Relaxed surfaces of CoGa (R-3)

Miller indices refer to the conventional cell with roughly a = 10.6 Å, c = 9.8 Å. A slab's termination, or an adsorbate's site, needn't be the most stable one. Unless it was free, the lattice is the bulk crystal's, which may come from another functional.

A (10-11) slab (26 Co and 26 Ga atoms, net moment 12.4 μB), relaxed in r2SCAN with the first 20 atoms held:
52
Lattice="6.918 0 0 -1.1318 6.8248 0 0 0 26.9298" pbc="T T F"
Co 5.84 4.502 11.002
Ga 4.666 6.601 11.44
Co 4.74 2.007 11.614
Co 3.523 4.155 11.799
Co 2.306 6.302 11.983
Ga 2.379 1.709 12.157
Co 1.205 3.808 12.595
Ga -0.019 5.901 12.78
Co 0.107 1.292 12.997
Ga 5.748 3.504 13.227
Ga 4.715 0.762 13.703
Co 3.486 2.915 13.941
Ga 2.517 5.147 14.127
Co 2.384 0.416 14.372
Ga 1.221 2.565 14.753
Co 0.125 4.746 14.962
Ga 0.064 0.075 15.145
Co 5.788 2.229 15.328
Ga 4.693 4.41 15.537
Co 3.53 6.559 15.918
Ga 5.661 2.312 7.09
Ga 3.495 6.559 7.346
Co 4.391 4.333 7.485
Co 3.477 1.769 7.738
Ga 2.118 3.847 7.758
Ga 1.163 1.413 8.342
Co 1.28 6.091 8.275
Co -0.056 3.586 8.63
Ga 5.885 5.781 8.695
Co 5.832 1.048 9.242
Ga 4.487 3.122 9.543
Co 3.61 5.386 9.617
Ga 3.469 0.696 9.893
Ga 1.312 4.801 10.335
Co 1.142 0.184 10.628
Ga 0.162 2.418 10.785
Ga 3.399 1.824 16.163
Co 2.437 4.085 16.406
Ga 1.173 6.242 16.612
Ga 0.135 3.512 17.067
Co 5.786 5.669 17.284
Ga 5.963 1.114 17.459
Co 4.677 3.187 17.666
Co 3.597 0.661 18.312
Ga 3.482 5.26 18.334
Co 2.358 2.815 18.447
Co 1.088 5.015 18.692
Ga 1.402 0.496 19.135
Co 0.087 2.53 19.286
Co 4.925 6.784 19.508
Ga 5.779 4.545 19.615
Ga 4.725 2.016 19.849

A (10-11) slab (26 Co and 26 Ga atoms, net moment 12.9 μB), relaxed in r2SCAN with the first 18 atoms held:
52
Lattice="6.918 0 0 -1.1318 6.8248 0 0 0 27.0244" pbc="T T F"
Ga 2.379 1.709 11.107
Co 1.205 3.808 11.545
Ga -0.019 5.901 11.73
Co 0.107 1.292 11.947
Ga 5.748 3.504 12.177
Ga 4.715 0.762 12.653
Co 3.486 2.915 12.89
Ga 2.517 5.147 13.076
Co 2.384 0.416 13.321
Ga 1.221 2.565 13.703
Co 0.125 4.746 13.911
Ga 0.064 0.075 14.095
Co 5.788 2.229 14.278
Ga 4.693 4.41 14.486
Co 3.53 6.559 14.868
Ga 3.397 1.828 15.113
Co 2.428 4.06 15.299
Ga 1.199 6.213 15.537
Ga 2.307 3.919 7.075
Ga 1.12 1.395 7.336
Co 1.055 5.971 7.386
Co -0.001 3.582 7.596
Ga 5.628 5.762 7.611
Co 5.789 1.105 8.227
Ga 4.528 3.179 8.262
Co 3.507 5.392 8.571
Ga 3.477 0.716 8.71
Ga 1.305 4.805 9.427
Co 1.18 0.193 9.571
Ga 0.15 2.407 9.785
Co 5.817 4.515 9.887
Ga 4.668 6.604 10.36
Co 4.727 2.016 10.534
Co 3.542 4.161 10.726
Co 2.326 6.334 10.94
Ga 0.136 3.489 16.043
Co 5.814 5.674 16.206
Ga 5.866 1.089 16.462
Co 4.677 3.196 16.67
Ga 3.536 5.309 17.132
Co 3.584 0.679 17.299
Co 2.39 2.88 17.427
Ga 1.2 0.512 17.572
Co 1.128 5.011 17.677
Co 0.083 2.528 18.317
Ga 5.674 4.542 18.557
Co 4.886 6.798 18.622
Ga 4.681 2.104 18.966
Co 2.286 1.56 19.445
Co 0.437 6.051 19.627
Ga 2.803 6.384 19.633
Ga 1.593 3.821 19.776

A (01-12) slab (39 Co and 39 Ga atoms, net moment 14.2 μB), relaxed in r2SCAN:
78
Lattice="6.918 0 0 0 10.5535 0 0 0 26.4743" pbc="T T F"
Ga 2.285 4.469 7.088
Ga 5.736 9.695 7.097
Co 0.036 3.813 7.499
Co 3.515 8.972 7.515
Ga 4.64 3.12 7.609
Ga 1.154 8.323 7.565
Ga 0.069 1.476 8.049
Co 2.392 2.302 8.02
Co 5.844 7.486 8.001
Ga 3.563 6.647 8.084
Co 4.667 0.77 8.497
Co 1.153 6.059 8.476
Ga 2.317 0.036 8.798
Co 5.794 5.279 8.929
Co 3.479 4.539 9.313
Co 0.021 9.866 9.268
Ga 1.109 3.887 9.649
Ga 4.629 9.116 9.64
Co 5.768 2.956 9.778
Co 2.297 8.271 9.77
Ga 3.491 2.191 10.173
Ga 0.01 7.437 10.155
Co 1.132 1.563 10.402
Co 4.553 6.826 10.394
Ga 5.667 0.726 10.803
Ga 2.247 6.04 10.756
Ga 4.79 4.567 11.337
Ga 1.292 9.834 11.345
Co 2.399 3.746 11.741
Co 5.879 9.024 11.748
Ga 0.043 3.095 11.976
Ga 3.506 8.432 11.968
Co 1.216 7.592 12.342
Co 4.692 2.317 12.365
Ga 2.433 1.408 12.527
Ga 5.834 6.727 12.545
Co 0.063 0.763 12.846
Co 3.507 6.029 12.852
Co 4.654 0 13.237
Ga 1.195 5.277 13.237
Co 5.802 4.525 13.622
Co 2.327 9.79 13.628
Ga 3.475 3.827 13.929
Ga 6.876 9.145 13.947
Co 1.175 2.962 14.132
Co 4.617 8.237 14.109
Ga 5.802 2.121 14.506
Ga 2.348 7.459 14.498
Co 3.43 1.529 14.726
Co 6.91 6.807 14.733
Ga 1.099 0.72 15.13
Ga 4.519 5.987 15.138
Ga 0.144 4.514 15.718
Ga 3.642 9.828 15.671
Co 4.755 3.728 16.08
Co 1.259 8.991 16.072
Ga 2.381 3.116 16.319
Ga 5.818 8.362 16.301
Co 0.094 2.282 16.704
Co 3.54 7.597 16.696
Ga 4.68 1.438 16.834
Ga 1.282 6.666 16.825
Co 2.37 0.687 17.206
Co 5.83 6.014 17.161
Co 3.515 5.274 17.546
Ga 0.074 10.518 17.676
Co 1.238 4.495 17.998
Co 4.642 9.783 17.978
Ga 5.746 3.906 18.39
Ga 2.322 9.077 18.426
Co 3.464 3.068 18.473
Co 6.917 8.252 18.455
Ga 1.236 2.23 18.909
Ga 4.669 7.433 18.865
Co 5.794 1.581 18.96
Co 2.355 6.741 18.975
Ga 3.573 0.858 19.377
Ga 0.106 6.084 19.386

A (11-20) slab (26 Co and 26 Ga atoms, net moment 7.7 μB), relaxed in r2SCAN with the first 22 atoms held:
52
Lattice="6.918 0 0 -2.2636 8.6564 0 0 0 23.864" pbc="T T F"
Co 5.701 1.505 10.034
Co 1.134 5.836 10.028
Ga 0.06 3.649 10.131
Ga 2.429 7.965 10.168
Ga 3.376 1.866 10.85
Co 4.647 3.947 10.823
Co 0.054 8.26 10.804
Ga -1.258 6.227 10.868
Co 0 0 11.577
Ga 2.327 4.328 11.577
Ga 5.912 2.429 12.287
Co 0.007 4.71 12.331
Ga 1.279 6.79 12.305
Co 4.6 0.396 12.351
Ga 2.226 0.692 12.986
Ga 4.594 5.007 13.023
Co 3.521 2.821 13.126
Co -1.047 7.152 13.121
Ga 3.511 7.383 13.696
Ga 1.17 3.052 13.751
Co -0.037 0.87 13.894
Co 2.284 5.217 13.88
Ga 2.363 2.632 6.956
Ga 4.689 6.833 7.008
Co 3.494 4.792 7.194
Co 1.223 0.515 7.265
Ga 5.709 0.702 7.63
Ga 1.109 5.009 7.636
Co 2.391 7.155 7.841
Co 0.088 2.798 7.862
Ga 4.648 3.034 8.359
Ga 0.046 7.319 8.411
Co 3.373 0.862 8.509
Co -1.162 5.167 8.564
Co 2.376 3.46 9.313
Co 4.691 7.811 9.284
Ga 3.502 5.628 9.476
Ga 1.145 1.313 9.585
Co 5.804 3.466 14.541
Co 1.199 7.791 14.524
Ga 4.634 1.297 14.649
Ga 0.046 5.66 14.734
Co 2.263 1.526 15.34
Co 4.585 5.838 15.331
Ga -1.086 7.976 15.533
Ga 3.512 3.62 15.558
Co 1.11 3.871 16.026
Co 3.477 8.201 16.075
Ga 2.306 6.092 16.231
Ga -0.076 1.763 16.27
Co -1.063 4.401 16.654
Ga 3.607 0.243 16.792

A (02-21) slab (39 Co and 39 Ga atoms, net moment 15.9 μB), relaxed in r2SCAN with the first 33 atoms held:
78
Lattice="8.9475 0 0 -2.7236 8.5229 0 0 0 27.4031" pbc="T T F"
Co 5.434 1.608 11.263
Ga 5.425 6.415 11.301
Co 8.048 2.568 11.491
Ga -0.875 7.173 11.63
Co 1.873 3.255 11.768
Co 4.487 4.215 11.996
Ga 1.772 7.931 11.958
Ga 7.304 0.322 12.106
Ga 0.907 1.128 12.443
Co 7.116 5.019 12.367
Ga 3.667 2.112 12.922
Co 3.693 6.706 12.983
Ga 6.239 2.879 13.174
Co 6.312 7.525 13.325
Ga 0.119 3.824 13.366
Co -0.004 8.455 13.552
Co 2.724 4.545 13.702
Co 5.451 0.635 13.851
Ga 5.328 5.266 14.037
Co 8.083 1.565 14.078
Ga -0.791 6.211 14.229
Co 1.754 2.384 14.42
Ga 1.781 6.978 14.481
Co 7.278 4.071 15.036
Ga 4.54 7.962 14.96
Ga 0.867 0.245 15.298
Ga 3.675 1.159 15.445
Co 0.96 4.875 15.407
Co 3.575 5.835 15.635
Ga 6.322 1.917 15.773
Co 6.346 6.522 15.912
Ga 0.022 2.675 16.102
Co 0.013 7.482 16.14
Ga 0.962 3.045 7.256
Ga 6.908 2.323 7.394
Co 6.445 0.004 7.796
Co -0.053 0.916 7.974
Co 2.56 1.681 8.298
Ga 2.648 6.37 8.266
Ga 5.515 7.215 8.657
Ga -0.933 7.989 8.83
Co -0.699 3.559 8.909
Ga 4.557 0.546 9.138
Co 1.753 4.299 9.124
Co 4.453 5.212 9.431
Co 7.256 1.242 9.642
Co -1.721 5.84 9.68
Co 0.871 6.829 9.926
Ga 0.846 1.967 9.958
Ga 3.653 2.98 10.007
Ga 6.232 3.702 10.261
Co 3.507 7.651 10.274
Co 2.827 0.793 10.878
Ga 0.091 4.74 10.873
Ga 2.619 5.506 11.15
Ga 2.825 3.585 16.268
Co 2.65 8.339 16.516
Ga 5.349 4.403 16.681
Co 1.944 1.448 17.109
Ga -0.808 5.357 17.119
Ga 1.802 6.174 17.256
Co 4.555 2.261 17.53
Ga 4.581 7.13 17.461
Co 7.176 3.196 17.685
Co -1.718 7.815 17.778
Co 0.964 3.925 17.979
Ga 3.619 0.046 18.24
Co 3.548 4.785 18.313
Ga 6.446 1.058 18.569
Co 6.191 5.727 18.581
Ga -0.021 1.862 18.739
Co 2.867 7.428 19.062
Ga 2.73 2.705 19.173
Co 5.66 8.02 19.532
Co 1.726 0.51 19.65
Ga 1.583 5.472 19.757
Ga -0.838 6.57 19.841
Ga 4.394 5.993 20.151
